Relaxed structures from a DFT study of these cases:
- Si2H6 adsorbed on amorphous Al2O3 with 7.2 OH per nm²
- the reaction O-H* + Si2H6 → O-SiH3* + SiH4 on amorphous Al2O3 with 7.2 OH per nm²
- the reaction O-H* + Si2H6 → O-SiH2(SiH3)* + H2 on amorphous Al2O3 with 7.2 OH per nm²
- the reaction Si2H6 → SiH2(SiH3)* + H* on amorphous Al2O3 with 7.2 OH per nm²

They can include metastable forms and reference structures, such as a clean host or a free molecule. Learned potentials proposed many of the starting structures, and made any amorphous part.

A slab (Al36H20O61Si2), relaxed in r2SCAN+rVV10 with the first 52 atoms held:
119
Lattice="10.3634 0 0 -0.0736 10.699 0 0 0 30" pbc="T T F"
H 0.559 4.656 6
H 9.607 0.713 6.198
H 5.632 10.403 6.731
O 0.467 5.129 6.828
O 9.748 10.666 6.761
H 9.216 6.821 7.071
O 5.081 10.394 7.52
H 5.85 3.325 7.611
H 1.074 0.032 7.696
O 8.667 6.339 7.703
O 9.895 2.857 7.856
O 7.309 9.059 7.923
O 7.394 1.112 8.008
O 5.21 2.731 8.013
O 2.407 3.369 8.13
Al 9.449 4.684 8.081
Al 1.776 5.05 8.104
O 2.843 6.349 8.106
Al 8.641 10.293 8.097
O 1.708 0.529 8.281
Al 1.059 2.227 8.485
Al 5.694 1.061 8.626
O 7.882 4.029 8.639
O 9.609 8.793 8.656
Al 8.473 2.212 8.85
Al 5.698 9.097 8.78
Al 8.071 7.672 8.858
O 3.776 9.044 9.201
Al 3.864 3.176 9.336
O 0.419 4.942 9.326
O 9.387 0.712 9.424
Al 3.141 7.388 9.432
O 4.031 1.361 9.509
O 6.329 7.542 9.528
Al 2.936 10.63 9.5
O 5.972 10.427 9.972
Al 6.879 4.149 10.114
O 0.801 2.328 10.245
O 5.134 4.168 10.174
Al 10.305 8.272 10.16
O 1.593 7.613 10.329
O 9.011 7.104 10.36
O 7.605 2.534 10.503
O 2.728 4.054 10.619
Al 0.226 0.58 10.739
O 4.096 6.629 10.674
Al 0.954 4.024 10.782
O 1.936 10.629 10.955
O 7.274 5.504 11.122
Al 5.875 6.843 11.183
O 9.971 9.604 11.252
Al 4.009 4.947 11.604
Al 5.878 10.119 11.638
Al 8.896 5.929 11.708
O 10.07 4.553 11.96
Al 8.007 1.819 12.094
Al 1.99 7.278 12.078
O 9.726 1.31 12.208
O 6.367 8.452 12.193
O 4.378 10.549 12.487
O 6.862 0.562 12.579
O 2.481 5.656 12.57
O 5.234 5.976 12.622
O 0.279 7.428 12.666
Al 2.548 10.402 12.679
O 4.491 3.602 12.809
Al 10.104 9.135 12.902
O 2.744 8.534 13.063
O 7.609 3.12 13.184
O 2.296 1.449 13.278
O 8.625 5.92 13.519
O 0.895 10.238 13.526
Al 0.378 1.221 13.723
Al 3.502 2.547 13.796
Al 6.011 3.344 13.808
Al 9.701 4.345 13.838
Al 7.073 8.512 13.872
O 8.822 8.605 13.949
Al 5.369 0.237 14.021
Al 2.258 5.409 14.3
Al 5.141 6.157 14.326
O 0.21 2.883 14.367
O 5.057 1.911 14.494
Al 9.949 7.048 14.46
O 0.558 5.526 14.558
O 2.584 3.727 14.796
O 6.5 7.151 14.805
O 6.623 9.992 14.776
H 1.633 3.348 14.853
O 6.035 4.725 14.935
O 3.497 6.569 14.893
Al 2.847 8.361 14.935
O 3.921 9.969 14.889
O 9.435 0.821 14.964
Al 7.654 5.629 15.108
O 0.984 8.054 15.172
O 8.654 4.155 15.377
Al 8.019 10.657 15.688
Al 9.249 2.5 15.774
O 8.853 6.763 15.948
H 3.954 10.074 15.856
H 2.19 1.218 16.023
H 0.828 8.396 16.062
O 7.604 1.607 16.276
H 8.544 7.61 16.338
O 2.982 8.665 16.695
O 8.339 9.392 16.832
H 6.949 1.882 16.917
O 10.201 2.397 17.23
H 2.965 7.942 17.32
Si 2.607 1.331 17.443
H 4.034 0.879 17.475
H 8.939 9.577 17.558
H 10.307 3.179 17.772
H 2.61 2.749 17.874
H 0.378 9.782 17.936
Si 1.262 10.619 18.792
H 2.118 9.687 19.571
H 0.477 0.664 19.747

A slab (Al36H20O61Si2), relaxed in r2SCAN+rVV10 with the first 52 atoms held:
119
Lattice="10.3634 0 0 -0.0736 10.699 0 0 0 30" pbc="T T F"
H 0.559 4.656 6
H 9.607 0.713 6.198
H 5.632 10.403 6.731
O 0.467 5.129 6.828
O 9.748 10.666 6.761
H 9.216 6.821 7.071
O 5.081 10.394 7.52
H 5.85 3.325 7.611
H 1.074 0.032 7.696
O 8.667 6.339 7.703
O 9.895 2.857 7.856
O 7.309 9.059 7.923
O 7.394 1.112 8.008
O 5.21 2.731 8.013
O 2.407 3.369 8.13
Al 9.449 4.684 8.081
Al 1.776 5.05 8.104
O 2.843 6.349 8.106
Al 8.641 10.293 8.097
O 1.708 0.529 8.281
Al 1.059 2.227 8.485
Al 5.694 1.061 8.626
O 7.882 4.029 8.639
O 9.609 8.793 8.656
Al 8.473 2.212 8.85
Al 5.698 9.097 8.78
Al 8.071 7.672 8.858
O 3.776 9.044 9.201
Al 3.864 3.176 9.336
O 0.419 4.942 9.326
O 9.387 0.712 9.424
Al 3.141 7.388 9.432
O 4.031 1.361 9.509
O 6.329 7.542 9.528
Al 2.936 10.63 9.5
O 5.972 10.427 9.972
Al 6.879 4.149 10.114
O 0.801 2.328 10.245
O 5.134 4.168 10.174
Al 10.305 8.272 10.16
O 1.593 7.613 10.329
O 9.011 7.104 10.36
O 7.605 2.534 10.503
O 2.728 4.054 10.619
Al 0.226 0.58 10.739
O 4.096 6.629 10.674
Al 0.954 4.024 10.782
O 1.936 10.629 10.955
O 7.274 5.504 11.122
Al 5.875 6.843 11.183
O 9.971 9.604 11.252
Al 4.009 4.947 11.604
Al 5.879 10.119 11.638
Al 8.896 5.929 11.708
O 10.07 4.553 11.961
Al 8.007 1.819 12.093
Al 1.99 7.278 12.079
O 9.726 1.31 12.208
O 6.367 8.452 12.192
O 4.379 10.548 12.487
O 6.863 0.562 12.579
O 2.48 5.656 12.57
O 5.234 5.976 12.622
O 0.278 7.428 12.667
Al 2.548 10.402 12.68
O 4.491 3.602 12.808
Al 10.103 9.136 12.902
O 2.743 8.533 13.064
O 7.609 3.121 13.183
O 2.295 1.45 13.276
O 8.624 5.92 13.518
O 0.895 10.238 13.526
Al 0.378 1.221 13.723
Al 3.5 2.548 13.795
Al 6.01 3.343 13.808
Al 9.7 4.345 13.838
Al 7.071 8.511 13.871
O 8.82 8.607 13.948
Al 5.367 0.237 14.02
Al 2.256 5.408 14.3
Al 5.14 6.157 14.326
O 0.211 2.884 14.369
O 5.055 1.911 14.493
Al 9.948 7.048 14.46
O 0.557 5.526 14.558
H 1.626 3.346 14.847
O 2.581 3.726 14.795
O 6.498 7.15 14.805
O 6.619 9.991 14.775
O 6.034 4.725 14.935
O 3.495 6.568 14.893
Al 2.845 8.361 14.935
O 3.912 9.974 14.886
O 9.433 0.822 14.963
Al 7.653 5.629 15.108
O 0.983 8.053 15.171
O 8.652 4.155 15.376
Al 8.016 10.657 15.685
Al 9.245 2.499 15.774
O 8.853 6.763 15.947
H 3.94 10.087 15.853
H 2.154 1.221 16.027
H 0.827 8.395 16.061
O 7.597 1.609 16.266
H 8.544 7.61 16.338
O 2.981 8.666 16.694
O 8.342 9.396 16.831
H 6.937 1.885 16.902
O 10.19 2.392 17.234
H 2.955 7.943 17.321
Si 2.584 1.321 17.444
H 4.015 0.877 17.455
H 8.959 9.58 17.543
H 10.287 3.169 17.783
H 2.585 2.732 17.896
H 0.399 9.726 17.941
Si 1.273 10.577 18.792
H 2.149 9.659 19.566
H 0.478 0.599 19.755

A slab (Al36H20O61Si2), relaxed in r2SCAN+rVV10 with the first 52 atoms held:
119
Lattice="10.3634 0 0 -0.0736 10.699 0 0 0 30" pbc="T T F"
H 0.559 4.656 6
H 9.607 0.713 6.198
H 5.632 10.403 6.731
O 0.467 5.129 6.828
O 9.748 10.666 6.761
H 9.216 6.821 7.071
O 5.081 10.394 7.52
H 5.85 3.325 7.611
H 1.074 0.032 7.696
O 8.667 6.339 7.703
O 9.895 2.857 7.856
O 7.309 9.059 7.923
O 7.394 1.112 8.008
O 5.21 2.731 8.013
O 2.407 3.369 8.13
Al 9.449 4.684 8.081
Al 1.776 5.05 8.104
O 2.843 6.349 8.106
Al 8.641 10.293 8.097
O 1.708 0.529 8.281
Al 1.059 2.227 8.485
Al 5.694 1.061 8.626
O 7.882 4.029 8.639
O 9.609 8.793 8.656
Al 8.473 2.212 8.85
Al 5.698 9.097 8.78
Al 8.071 7.672 8.858
O 3.776 9.044 9.201
Al 3.864 3.176 9.336
O 0.419 4.942 9.326
O 9.387 0.712 9.424
Al 3.141 7.388 9.432
O 4.031 1.361 9.509
O 6.329 7.542 9.528
Al 2.936 10.63 9.5
O 5.972 10.427 9.972
Al 6.879 4.149 10.114
O 0.801 2.328 10.245
O 5.134 4.168 10.174
Al 10.305 8.272 10.16
O 1.593 7.613 10.329
O 9.011 7.104 10.36
O 7.605 2.534 10.503
O 2.728 4.054 10.619
Al 0.226 0.58 10.739
O 4.096 6.629 10.674
Al 0.954 4.024 10.782
O 1.936 10.629 10.955
O 7.274 5.504 11.122
Al 5.875 6.843 11.183
O 9.971 9.604 11.252
Al 4.009 4.947 11.604
Al 5.889 10.122 11.642
Al 8.891 5.936 11.705
O 10.05 4.545 11.953
Al 8.018 1.82 12.088
Al 1.986 7.265 12.082
O 9.745 1.33 12.208
O 6.374 8.448 12.191
O 4.389 10.528 12.503
O 6.885 0.56 12.574
O 2.471 5.645 12.561
O 5.233 5.975 12.623
O 0.258 7.414 12.652
Al 2.552 10.395 12.688
O 4.518 3.567 12.768
Al 10.097 9.119 12.897
O 2.726 8.534 13.064
O 7.644 3.126 13.184
O 2.31 1.425 13.325
O 8.601 5.923 13.52
O 0.876 10.227 13.535
Al 0.397 1.208 13.708
Al 3.497 2.587 13.831
Al 6.018 3.335 13.781
Al 9.652 4.353 13.81
Al 7.063 8.497 13.87
Al 5.351 0.233 14.042
O 8.814 8.62 13.962
O 0.299 2.916 14.34
Al 2.262 5.347 14.303
Al 5.123 6.14 14.328
O 5.076 1.91 14.497
O 0.544 5.508 14.527
Al 9.953 7.029 14.452
H 1.241 3.251 14.655
O 2.624 3.735 14.797
O 6.479 7.15 14.82
O 6.629 9.988 14.776
O 9.398 0.922 14.917
O 6.043 4.714 14.913
O 3.477 6.57 14.863
Al 2.839 8.334 14.939
O 3.888 9.981 14.912
Al 7.634 5.627 15.132
O 0.966 8.052 15.169
O 8.649 4.129 15.358
Al 8.058 10.636 15.644
Al 9.169 2.504 15.875
O 8.872 6.74 15.935
H 3.874 10.112 15.875
H 0.716 8.545 15.959
O 7.624 1.528 16.384
H 8.603 7.581 16.356
O 3.022 8.6 16.697
O 8.554 9.395 16.764
H 7.003 1.723 17.086
O 10.136 2.453 17.29
H 2.698 7.919 17.287
H 5.623 9.763 17.281
H 4.54 6.105 17.368
H 0.349 3.178 17.524
H 6.931 6.151 17.553
H 8.913 9.664 17.611
Si 5.665 6.623 18.185
Si 5.586 8.938 18.51
H 4.37 9.251 19.3
H 6.763 9.315 19.344
H 5.606 5.98 19.524

A slab (Al36H20O61Si2), relaxed in r2SCAN+rVV10 with the first 52 atoms held:
119
Lattice="10.3634 0 0 -0.0736 10.699 0 0 0 30" pbc="T T F"
H 0.559 4.656 6
H 9.607 0.713 6.198
H 5.632 10.403 6.731
O 0.467 5.129 6.828
O 9.748 10.666 6.761
H 9.216 6.821 7.071
O 5.081 10.394 7.52
H 5.85 3.325 7.611
H 1.074 0.032 7.696
O 8.667 6.339 7.703
O 9.895 2.857 7.856
O 7.309 9.059 7.923
O 7.394 1.112 8.008
O 5.21 2.731 8.013
O 2.407 3.369 8.13
Al 9.449 4.684 8.081
Al 1.776 5.05 8.104
O 2.843 6.349 8.106
Al 8.641 10.293 8.097
O 1.708 0.529 8.281
Al 1.059 2.227 8.485
Al 5.694 1.061 8.626
O 7.882 4.029 8.639
O 9.609 8.793 8.656
Al 8.473 2.212 8.85
Al 5.698 9.097 8.78
Al 8.071 7.672 8.858
O 3.776 9.044 9.201
Al 3.864 3.176 9.336
O 0.419 4.942 9.326
O 9.387 0.712 9.424
Al 3.141 7.388 9.432
O 4.031 1.361 9.509
O 6.329 7.542 9.528
Al 2.936 10.63 9.5
O 5.972 10.427 9.972
Al 6.879 4.149 10.114
O 0.801 2.328 10.245
O 5.134 4.168 10.174
Al 10.305 8.272 10.16
O 1.593 7.613 10.329
O 9.011 7.104 10.36
O 7.605 2.534 10.503
O 2.728 4.054 10.619
Al 0.226 0.58 10.739
O 4.096 6.629 10.674
Al 0.954 4.024 10.782
O 1.936 10.629 10.955
O 7.274 5.504 11.122
Al 5.875 6.843 11.183
O 9.971 9.604 11.252
Al 4.009 4.947 11.604
Al 5.888 10.12 11.639
Al 8.893 5.935 11.702
O 10.054 4.544 11.954
Al 8.017 1.819 12.089
Al 1.986 7.267 12.082
O 9.744 1.324 12.219
O 6.373 8.449 12.19
O 4.387 10.537 12.488
O 6.882 0.561 12.572
O 2.479 5.652 12.572
O 5.233 5.974 12.624
O 0.263 7.414 12.658
Al 2.554 10.397 12.681
O 4.516 3.568 12.767
Al 10.098 9.119 12.897
O 2.728 8.535 13.06
O 7.64 3.123 13.189
O 2.306 1.431 13.302
O 8.607 5.919 13.514
O 0.883 10.221 13.535
Al 0.406 1.2 13.719
Al 3.49 2.587 13.827
Al 6.012 3.334 13.781
Al 9.667 4.356 13.811
Al 7.062 8.503 13.872
Al 5.351 0.236 14.028
O 8.814 8.609 13.954
O 0.296 2.911 14.346
Al 2.263 5.361 14.315
Al 5.124 6.144 14.329
O 5.07 1.91 14.493
O 0.542 5.51 14.534
Al 9.95 7.035 14.46
H 1.24 3.25 14.664
O 2.621 3.743 14.788
O 6.487 7.144 14.807
O 6.624 9.995 14.771
O 6.043 4.714 14.919
O 3.486 6.58 14.89
Al 2.838 8.346 14.933
O 3.917 9.956 14.889
O 9.421 0.903 14.955
Al 7.638 5.626 15.099
O 0.972 8.041 15.169
O 8.658 4.134 15.36
Al 8.033 10.649 15.659
Al 9.173 2.503 15.858
O 8.847 6.74 15.944
H 3.937 10.06 15.857
H 2.15 1.184 16.036
H 0.816 8.397 16.054
O 7.599 1.567 16.339
H 8.551 7.589 16.338
O 2.95 8.679 16.695
O 8.411 9.391 16.789
H 6.907 1.803 16.957
O 10.175 2.448 17.266
H 2.946 7.957 17.324
H 4.041 0.89 17.447
Si 2.609 1.331 17.439
H 8.981 9.594 17.535
H 0.079 3.267 17.682
H 2.606 2.755 17.85
H 0.383 9.798 18.045
Si 1.309 10.639 18.851
H 2.186 9.71 19.609
H 0.564 0.703 19.828

A slab (Al36H20O61Si2), relaxed in r2SCAN+rVV10 with the first 52 atoms held:
119
Lattice="10.3634 0 0 -0.0736 10.699 0 0 0 30" pbc="T T F"
H 0.559 4.656 6
H 9.607 0.713 6.198
H 5.632 10.403 6.731
O 0.467 5.129 6.828
O 9.748 10.666 6.761
H 9.216 6.821 7.071
O 5.081 10.394 7.52
H 5.85 3.325 7.611
H 1.074 0.032 7.696
O 8.667 6.339 7.703
O 9.895 2.857 7.856
O 7.309 9.059 7.923
O 7.394 1.112 8.008
O 5.21 2.731 8.013
O 2.407 3.369 8.13
Al 9.449 4.684 8.081
Al 1.776 5.05 8.104
O 2.843 6.349 8.106
Al 8.641 10.293 8.097
O 1.708 0.529 8.281
Al 1.059 2.227 8.485
Al 5.694 1.061 8.626
O 7.882 4.029 8.639
O 9.609 8.793 8.656
Al 8.473 2.212 8.85
Al 5.698 9.097 8.78
Al 8.071 7.672 8.858
O 3.776 9.044 9.201
Al 3.864 3.176 9.336
O 0.419 4.942 9.326
O 9.387 0.712 9.424
Al 3.141 7.388 9.432
O 4.031 1.361 9.509
O 6.329 7.542 9.528
Al 2.936 10.63 9.5
O 5.972 10.427 9.972
Al 6.879 4.149 10.114
O 0.801 2.328 10.245
O 5.134 4.168 10.174
Al 10.305 8.272 10.16
O 1.593 7.613 10.329
O 9.011 7.104 10.36
O 7.605 2.534 10.503
O 2.728 4.054 10.619
Al 0.226 0.58 10.739
O 4.096 6.629 10.674
Al 0.954 4.024 10.782
O 1.936 10.629 10.955
O 7.274 5.504 11.122
Al 5.875 6.843 11.183
O 9.971 9.604 11.252
Al 4.009 4.947 11.604
Al 5.889 10.123 11.642
Al 8.892 5.936 11.7
O 10.051 4.546 11.95
Al 8.019 1.817 12.087
Al 1.988 7.266 12.083
O 9.745 1.323 12.219
O 6.373 8.449 12.191
O 4.39 10.535 12.499
O 6.892 0.555 12.574
O 2.476 5.649 12.57
O 5.233 5.972 12.622
O 0.264 7.418 12.66
Al 2.554 10.393 12.685
O 4.521 3.563 12.761
Al 10.097 9.122 12.898
O 2.733 8.533 13.061
O 7.641 3.122 13.185
O 2.307 1.429 13.304
O 8.608 5.927 13.51
O 0.882 10.222 13.535
Al 0.407 1.201 13.719
Al 3.494 2.584 13.818
Al 6.015 3.332 13.779
Al 9.663 4.359 13.804
Al 7.063 8.505 13.871
Al 5.343 0.229 14.046
O 8.814 8.619 13.961
O 0.297 2.915 14.331
Al 2.263 5.359 14.315
Al 5.124 6.141 14.327
O 5.07 1.91 14.497
O 0.542 5.506 14.53
Al 9.955 7.035 14.459
H 1.229 3.25 14.655
O 2.633 3.74 14.786
O 6.487 7.145 14.806
O 6.625 9.992 14.782
O 6.046 4.714 14.912
O 3.489 6.571 14.882
Al 2.842 8.336 14.937
O 3.899 9.967 14.903
O 9.427 0.917 14.962
Al 7.637 5.631 15.093
O 0.976 8.038 15.166
O 8.65 4.139 15.345
Al 8.046 10.648 15.657
Al 9.159 2.515 15.861
O 8.852 6.738 15.942
H 3.894 10.077 15.872
H 2.076 1.158 16.121
H 0.841 8.354 16.069
O 7.598 1.561 16.343
H 8.569 7.584 16.348
O 2.964 8.627 16.696
O 8.481 9.409 16.792
H 6.89 1.801 16.941
H 4.257 4.194 17.216
O 10.152 2.554 17.272
H 2.995 7.889 17.303
H 1.893 4.653 17.446
H 3.974 0.835 17.516
Si 2.615 1.469 17.469
H 8.945 9.65 17.595
H 10.313 3.418 17.653
Si 2.996 3.744 17.862
H 1.802 0.826 18.524
H 3.175 3.924 19.332

A slab (Al36H20O61Si2), relaxed in r2SCAN+rVV10 with the first 52 atoms held:
119
Lattice="10.3634 0 0 -0.0736 10.699 0 0 0 30" pbc="T T F"
H 0.559 4.656 6
H 9.607 0.713 6.198
H 5.632 10.403 6.731
O 0.467 5.129 6.828
O 9.748 10.666 6.761
H 9.216 6.821 7.071
O 5.081 10.394 7.52
H 5.85 3.325 7.611
H 1.074 0.032 7.696
O 8.667 6.339 7.703
O 9.895 2.857 7.856
O 7.309 9.059 7.923
O 7.394 1.112 8.008
O 5.21 2.731 8.013
O 2.407 3.369 8.13
Al 9.449 4.684 8.081
Al 1.776 5.05 8.104
O 2.843 6.349 8.106
Al 8.641 10.293 8.097
O 1.708 0.529 8.281
Al 1.059 2.227 8.485
Al 5.694 1.061 8.626
O 7.882 4.029 8.639
O 9.609 8.793 8.656
Al 8.473 2.212 8.85
Al 5.698 9.097 8.78
Al 8.071 7.672 8.858
O 3.776 9.044 9.201
Al 3.864 3.176 9.336
O 0.419 4.942 9.326
O 9.387 0.712 9.424
Al 3.141 7.388 9.432
O 4.031 1.361 9.509
O 6.329 7.542 9.528
Al 2.936 10.63 9.5
O 5.972 10.427 9.972
Al 6.879 4.149 10.114
O 0.801 2.328 10.245
O 5.134 4.168 10.174
Al 10.305 8.272 10.16
O 1.593 7.613 10.329
O 9.011 7.104 10.36
O 7.605 2.534 10.503
O 2.728 4.054 10.619
Al 0.226 0.58 10.739
O 4.096 6.629 10.674
Al 0.954 4.024 10.782
O 1.936 10.629 10.955
O 7.274 5.504 11.122
Al 5.875 6.843 11.183
O 9.971 9.604 11.252
Al 4.009 4.947 11.604
Al 5.89 10.123 11.642
Al 8.892 5.936 11.7
O 10.051 4.546 11.95
Al 8.019 1.817 12.087
Al 1.987 7.266 12.083
O 9.745 1.323 12.219
O 6.373 8.449 12.191
O 4.39 10.536 12.5
O 6.894 0.554 12.574
O 2.476 5.648 12.57
O 5.232 5.972 12.622
O 0.263 7.418 12.659
Al 2.554 10.393 12.685
O 4.52 3.563 12.761
Al 10.096 9.121 12.897
O 2.732 8.532 13.061
O 7.641 3.122 13.184
O 2.307 1.428 13.305
O 8.607 5.927 13.51
O 0.882 10.221 13.535
Al 0.407 1.2 13.718
Al 3.494 2.584 13.819
Al 6.015 3.332 13.778
Al 9.662 4.358 13.803
Al 7.062 8.505 13.871
Al 5.342 0.228 14.047
O 8.814 8.619 13.961
O 0.296 2.915 14.331
Al 2.263 5.358 14.315
Al 5.124 6.141 14.327
O 5.07 1.909 14.498
O 0.541 5.506 14.53
Al 9.954 7.034 14.459
H 1.228 3.249 14.655
O 2.632 3.739 14.787
O 6.486 7.145 14.806
O 6.625 9.993 14.783
O 6.045 4.714 14.912
O 3.488 6.57 14.882
Al 2.841 8.336 14.937
O 3.898 9.967 14.903
O 9.429 0.916 14.962
Al 7.636 5.631 15.093
O 0.975 8.038 15.166
O 8.649 4.139 15.345
Al 8.047 10.648 15.657
Al 9.163 2.515 15.86
O 8.851 6.738 15.942
H 3.894 10.078 15.872
H 2.076 1.153 16.126
H 0.836 8.358 16.067
O 7.603 1.56 16.347
H 8.569 7.584 16.348
O 2.964 8.627 16.696
O 8.484 9.408 16.791
H 6.892 1.804 16.94
H 4.281 4.173 17.209
O 10.159 2.558 17.269
H 2.993 7.888 17.303
H 3.98 0.82 17.51
Si 2.624 1.459 17.471
H 1.924 4.65 17.47
H 10.329 3.424 17.641
H 8.939 9.65 17.599
Si 3.025 3.731 17.868
H 1.814 0.819 18.529
H 3.223 3.899 19.336

A slab (Al36H14O61), relaxed in r2SCAN+rVV10 with the first 52 atoms held:
111
Lattice="10.3634 0 0 -0.0736 10.699 0 0 0 30" pbc="T T F"
H 0.559 4.656 6
H 9.607 0.713 6.198
H 5.632 10.403 6.731
O 0.467 5.129 6.828
O 9.748 10.666 6.761
H 9.216 6.821 7.071
O 5.081 10.394 7.52
H 5.85 3.325 7.611
H 1.074 0.032 7.696
O 8.667 6.339 7.703
O 9.895 2.857 7.856
O 7.309 9.059 7.923
O 7.394 1.112 8.008
O 5.21 2.731 8.013
O 2.407 3.369 8.13
Al 9.449 4.684 8.081
Al 1.776 5.05 8.104
O 2.843 6.349 8.106
Al 8.641 10.293 8.097
O 1.708 0.529 8.281
Al 1.059 2.227 8.485
Al 5.694 1.061 8.626
O 7.882 4.029 8.639
O 9.609 8.793 8.656
Al 8.473 2.212 8.85
Al 5.698 9.097 8.78
Al 8.071 7.672 8.858
O 3.776 9.044 9.201
Al 3.864 3.176 9.336
O 0.419 4.942 9.326
O 9.387 0.712 9.424
Al 3.141 7.388 9.432
O 4.031 1.361 9.509
O 6.329 7.542 9.528
Al 2.936 10.63 9.5
O 5.972 10.427 9.972
Al 6.879 4.149 10.114
O 0.801 2.328 10.245
O 5.134 4.168 10.174
Al 10.305 8.272 10.16
O 1.593 7.613 10.329
O 9.011 7.104 10.36
O 7.605 2.534 10.503
O 2.728 4.054 10.619
Al 0.226 0.58 10.739
O 4.096 6.629 10.674
Al 0.954 4.024 10.782
O 1.936 10.629 10.955
O 7.274 5.504 11.122
Al 5.875 6.843 11.183
O 9.971 9.604 11.252
Al 4.009 4.947 11.604
Al 5.878 10.121 11.641
Al 8.893 5.928 11.705
O 10.069 4.555 11.958
Al 8.005 1.817 12.093
Al 1.992 7.278 12.08
O 9.727 1.315 12.201
O 6.366 8.452 12.194
O 4.38 10.546 12.499
O 6.871 0.553 12.585
O 2.478 5.653 12.568
O 5.236 5.974 12.618
O 0.284 7.437 12.674
Al 2.546 10.401 12.687
O 4.49 3.604 12.811
Al 10.098 9.14 12.902
O 2.75 8.531 13.066
O 7.602 3.12 13.176
O 2.297 1.444 13.295
O 8.628 5.93 13.514
O 0.889 10.24 13.525
Al 0.372 1.226 13.716
Al 3.502 2.55 13.797
Al 6.011 3.341 13.812
Al 9.705 4.349 13.834
Al 7.072 8.515 13.872
Al 5.356 0.234 14.039
O 8.82 8.613 13.955
Al 2.26 5.396 14.299
Al 5.146 6.151 14.321
O 0.223 2.89 14.362
O 5.055 1.912 14.497
Al 9.959 7.052 14.458
O 0.561 5.525 14.555
H 1.608 3.337 14.824
O 2.574 3.713 14.802
O 6.5 7.151 14.804
O 6.613 9.987 14.794
O 9.41 0.843 14.932
O 6.04 4.725 14.933
O 3.504 6.55 14.885
Al 2.855 8.345 14.933
O 3.88 10.002 14.904
Al 7.657 5.632 15.101
O 0.999 8.05 15.181
O 8.652 4.158 15.356
Al 8.024 10.664 15.685
Al 9.242 2.509 15.779
O 8.861 6.763 15.944
H 3.898 10.063 15.876
H 0.885 8.29 16.11
O 7.601 1.605 16.293
H 8.564 7.608 16.343
O 3.033 8.592 16.692
O 8.406 9.421 16.837
H 7.064 1.849 17.047
O 10.144 2.424 17.249
H 3.225 7.854 17.268
H 8.977 9.647 17.572
H 0.12 3.221 17.652

A slab (Al36H16O61Si), relaxed in r2SCAN+rVV10 with the first 52 atoms held:
114
Lattice="10.3634 0 0 -0.0736 10.699 0 0 0 30" pbc="T T F"
H 0.559 4.656 6
H 9.607 0.713 6.198
H 5.632 10.403 6.731
O 0.467 5.129 6.828
O 9.748 10.666 6.761
H 9.216 6.821 7.071
O 5.081 10.394 7.52
H 5.85 3.325 7.611
H 1.074 0.032 7.696
O 8.667 6.339 7.703
O 9.895 2.857 7.856
O 7.309 9.059 7.923
O 7.394 1.112 8.008
O 5.21 2.731 8.013
O 2.407 3.369 8.13
Al 9.449 4.684 8.081
Al 1.776 5.05 8.104
O 2.843 6.349 8.106
Al 8.641 10.293 8.097
O 1.708 0.529 8.281
Al 1.059 2.227 8.485
Al 5.694 1.061 8.626
O 7.882 4.029 8.639
O 9.609 8.793 8.656
Al 8.473 2.212 8.85
Al 5.698 9.097 8.78
Al 8.071 7.672 8.858
O 3.776 9.044 9.201
Al 3.864 3.176 9.336
O 0.419 4.942 9.326
O 9.387 0.712 9.424
Al 3.141 7.388 9.432
O 4.031 1.361 9.509
O 6.329 7.542 9.528
Al 2.936 10.63 9.5
O 5.972 10.427 9.972
Al 6.879 4.149 10.114
O 0.801 2.328 10.245
O 5.134 4.168 10.174
Al 10.305 8.272 10.16
O 1.593 7.613 10.329
O 9.011 7.104 10.36
O 7.605 2.534 10.503
O 2.728 4.054 10.619
Al 0.226 0.58 10.739
O 4.096 6.629 10.674
Al 0.954 4.024 10.782
O 1.936 10.629 10.955
O 7.274 5.504 11.122
Al 5.875 6.843 11.183
O 9.971 9.604 11.252
Al 4.009 4.947 11.604
Al 5.879 10.12 11.64
Al 8.893 5.929 11.706
O 10.07 4.557 11.959
Al 8.005 1.816 12.094
Al 1.991 7.279 12.081
O 9.727 1.316 12.199
O 6.364 8.452 12.194
O 4.38 10.548 12.493
O 6.87 0.552 12.585
O 2.479 5.654 12.569
O 5.236 5.973 12.62
O 0.282 7.436 12.673
Al 2.548 10.402 12.686
O 4.486 3.604 12.813
Al 10.099 9.141 12.902
O 2.749 8.532 13.066
O 7.6 3.115 13.182
O 2.294 1.453 13.279
O 8.627 5.926 13.516
O 0.892 10.242 13.523
Al 0.379 1.227 13.709
Al 3.5 2.549 13.801
Al 6.007 3.346 13.808
Al 9.709 4.357 13.835
Al 7.069 8.516 13.872
Al 5.354 0.237 14.032
O 8.817 8.614 13.951
Al 2.261 5.403 14.301
Al 5.143 6.156 14.324
O 0.211 2.888 14.36
O 5.056 1.914 14.5
Al 9.955 7.055 14.462
O 0.562 5.53 14.554
H 1.625 3.346 14.848
O 2.58 3.72 14.808
O 6.499 7.153 14.803
O 6.607 9.99 14.793
O 9.401 0.834 14.916
O 6.038 4.727 14.934
O 3.5 6.56 14.885
Al 2.851 8.356 14.936
O 3.869 10.016 14.891
Al 7.655 5.634 15.106
O 0.99 8.06 15.179
O 8.652 4.158 15.365
Al 9.235 2.511 15.748
Al 8.019 10.659 15.68
O 8.857 6.765 15.943
H 3.86 10.12 15.86
H 0.847 8.373 16.081
H 1.896 1.079 16.315
O 7.627 1.608 16.309
H 8.561 7.608 16.347
O 3.034 8.627 16.686
O 8.41 9.419 16.829
H 7.009 1.881 16.987
O 10.231 2.408 17.172
H 3.036 7.895 17.301
Si 1.052 1.38 17.523
H 9.019 9.636 17.538
H 0.537 0.055 17.994
H 1.953 1.912 18.576
